Relaxed crystal structures

RbReO4 (I41/a), relaxed in HSE06:
{"group": "I4_1/a", "origin": 2, "cell": {"a": 5.964, "c": 13.256}, "sites": [["Rb", "4a", 0, 0.25, 0.125], ["Re", "4b", 0, 0.25, 0.625], ["O", "16f", 0.1098, 0.0403, 0.6991]]}

SmAsO4 (I41/a), relaxed in HSE06:
{"group": "I4_1/a", "origin": 2, "cell": {"a": 5.068, "c": 11.461}, "sites": [["Sm", "4a", 0, 0.25, 0.125], ["As", "4b", 0, 0.25, 0.625], ["O", "16f", 0.1391, 0.0026, 0.7026]]}
